Relaxed structures: Pm-3m RuAl(100) on P4/mmm TiAlN2(001) [rock salt (100)]

1 cell of RuAl(100) on 1 of TiAlN2(001), with [001] along [100]; the film is strained by −1.9% and −1.9% in the plane and +2.0% along its normal. The learned potential PET-MAD placed the film on the substrate, for up to three pairs of terminations. DFT then relaxed up to 6 Å on each side of the interface, with the rest of the substrate held and the rest of the film rigid, and the same atoms of each slab alone.

The interface (7 Al, 6 N, 4 Ru and 3 Ti atoms), relaxed in r2SCAN+rVV10:
20
Lattice="2.9234 0 0 0 2.9234 0 0 0 35.84" pbc="T T F"
N 1.457 1.462 6.524
Al 2.923 0.003 6.611
N 2.923 0 8.689
Ti 1.461 1.462 8.683
Al 0 0 10.767
N 1.462 1.462 10.767
N 0 0 12.828
Ti 1.462 1.462 12.868
N 1.462 1.462 14.923
Al 0 0 15.009
N 2.923 0 16.909
Ti 1.462 1.462 17.239
Ru 0 0.001 19.026
Al 1.462 1.463 20.497
Ru 0.001 0.001 22.012
Al 1.462 1.463 23.548
Ru 0.001 0.002 25.093
Al 1.463 1.463 26.572
Ru 0.001 0.001 28.126
Al 1.464 1.465 29.443

The strained slab of Pm-3m RuAl(100) alone (4 Al and 4 Ru atoms), relaxed in r2SCAN+rVV10:
8
Lattice="2.9234 0 0 0 2.9234 0 0 0 24" pbc="T T F"
Ru 0.006 0.008 6.854
Al 1.468 1.469 8.294
Ru 0.005 0.007 9.789
Al 1.466 1.469 11.299
Ru 0.004 0.007 12.796
Al 1.466 1.468 14.276
Ru 0.004 0.005 15.83
Al 1.466 1.47 17.146

The interface (7 Al, 6 N, 4 Ru and 3 Ti atoms), relaxed in r2SCAN+rVV10:
20
Lattice="2.9234 0 0 0 2.9234 0 0 0 36" pbc="T T F"
Ti 1.457 1.46 6.624
N 2.918 2.923 6.574
Al 0 0 8.631
N 1.46 1.462 8.631
N 0 0 10.711
Ti 1.462 1.462 10.711
N 1.461 1.462 12.773
Al 2.922 0 12.857
N 2.922 0 14.811
Ti 1.46 1.462 15.082
N 1.459 1.462 16.985
Al 2.921 0.001 17.525
Ru 1.459 1.463 19.154
Al 2.921 0.001 20.659
Ru 1.459 1.463 22.151
Al 2.921 0.002 23.679
Ru 1.459 1.463 25.223
Al 2.922 0.001 26.703
Ru 1.46 1.462 28.257
Al 2.922 0.003 29.573
